Relaxed crystal structures

Ti2V2Ru (I4/mmm), relaxed in OFR2:
{"group": "I4/mmm", "cell": {"a": 3.058, "c": 15.231}, "sites": [["Ti", "4e", 0, 0, 0.4005], ["V", "4e", 0, 0, 0.209], ["Ru", "2a", 0, 0, 0]]}
